Relaxed surfaces of Cu2CdSnTe3S (Cm)

Miller indices refer to the conventional cell with roughly a = 8.7 Å, b = 8.7 Å, c = 7.4 Å, beta = 125.1°. A slab's termination, or an adsorbate's site, needn't be the most stable one. Unless it was free, the lattice is the bulk crystal's, which may come from another functional.

A (110) slab (6 Cd, 12 Cu, 6 S, 6 Sn and 18 Te atoms), relaxed in r2SCAN+rVV10 with the first 22 atoms held:
48
Lattice="7.2102 0 0 -2.334 10.9761 0 0 0 30.4889" pbc="T T F"
Te 6.376 3.775 11.821
Te 1.604 9.263 11.821
Cd 3.747 3.176 12.56
Cd -1.025 8.664 12.56
Te 7.148 0.056 13.032
Te 2.376 5.544 13.032
Cu -0.008 5.141 13.875
Cu 2.431 10.629 13.875
S 3.737 1.578 14.53
S -1.035 7.066 14.53
Sn 1.388 1.146 15.063
Sn 3.826 6.634 15.063
Te -0.062 3.359 15.71
Te 2.376 8.847 15.71
Cu 4.765 2.617 16.278
Cu -0.008 8.105 16.278
Te 3.938 4.909 17.19
Te -0.834 10.397 17.19
Cd 1.309 4.31 17.929
Cd 3.747 9.798 17.929
Te 4.71 1.19 18.402
Te -0.062 6.678 18.402
Te 0.218 9.9 7.272
Te 4.954 4.732 7.465
Cd 5.854 2.405 8.311
Cu -1.758 9.692 8.768
Cu 2.865 4.372 8.923
S 1.516 6.109 9.024
S 6.206 0.238 9.238
Sn 1.346 10.793 9.521
Sn -0.754 5.641 9.694
Te 2.425 2.241 10.216
Te 4.816 7.78 10.287
Cu 0.013 1.512 10.867
Cu 2.433 6.968 10.881
Cu 2.431 0.458 19.359
Cu 4.816 6.107 19.37
S 1.476 2.536 19.753
S 3.743 8.09 19.83
Sn 6.309 2.443 20.4
Sn 1.405 7.64 20.582
Cu 2.532 3.897 21.126
Cu 4.514 9.688 21.112
Te 4.881 4.595 21.446
Te -0.164 9.867 21.404
Cd 3.571 1.4 21.689
Te 6.171 0.659 22.532
Te 1.487 5.77 22.523

A (110) slab (8 Cd, 16 Cu, 8 S, 8 Sn and 24 Te atoms), relaxed in r2SCAN+rVV10 with the first 22 atoms held:
64
Lattice="7.2102 0 0 -2.334 10.9761 0 0 0 35.8585" pbc="T T F"
S 3.737 1.578 14.53
S -1.035 7.066 14.53
Sn 1.388 1.146 15.063
Sn 3.826 6.634 15.063
Te -0.062 3.359 15.71
Te 2.376 8.847 15.71
Cu 4.765 2.617 16.278
Cu -0.008 8.105 16.278
Te 3.938 4.909 17.19
Te -0.834 10.397 17.19
Cd 1.309 4.31 17.929
Cd 3.747 9.798 17.929
Te 4.71 1.19 18.402
Te -0.062 6.678 18.402
Cu 2.326 0.787 19.245
Cu 4.765 6.275 19.245
S 1.299 2.712 19.9
S 3.737 8.2 19.9
Sn 6.16 2.28 20.432
Sn 1.388 7.768 20.432
Te 4.71 4.493 21.079
Te -0.062 9.981 21.079
Te 0.189 9.871 7.254
Te 4.932 4.773 7.402
Cd 5.742 2.442 8.328
Cu -1.805 9.723 8.729
Cu 2.849 4.388 8.867
S 1.502 6.128 8.972
S 6.143 0.249 9.193
Sn 1.303 10.753 9.516
Sn -0.78 5.694 9.625
Te 2.382 2.234 10.126
Te 4.783 7.816 10.26
Cu -0.045 1.564 10.785
Cu 2.405 6.986 10.834
Te 6.334 3.826 11.735
Te 1.552 9.243 11.84
Cd 3.677 3.121 12.469
Cd -1.095 8.683 12.555
Te 7.118 0.137 12.969
Te 2.368 5.555 12.971
Cu -0.002 5.146 13.857
Cu 2.424 10.638 13.857
Cu 2.304 3.748 21.651
Cu 4.772 9.175 21.673
Te 6.281 0.488 22.568
Te 1.53 6.04 22.61
Cd -1.137 5.594 23.258
Cd 1.285 10.945 23.355
Te 2.328 2.408 23.852
Te 4.614 7.868 23.889
Cu -0.004 1.627 24.696
Cu 2.293 7.24 24.834
S 6.253 3.731 25.063
S 1.264 9.25 25.265
Sn 3.924 3.663 25.844
Sn -1.069 8.826 26.032
Cu 0.069 5.071 26.479
Cu 2.058 10.863 26.516
Te 6.924 0.102 26.793
Te 2.402 5.754 26.913
Cd 1.144 2.597 27.028
Te 3.726 1.837 27.938
Te -0.972 6.909 27.933
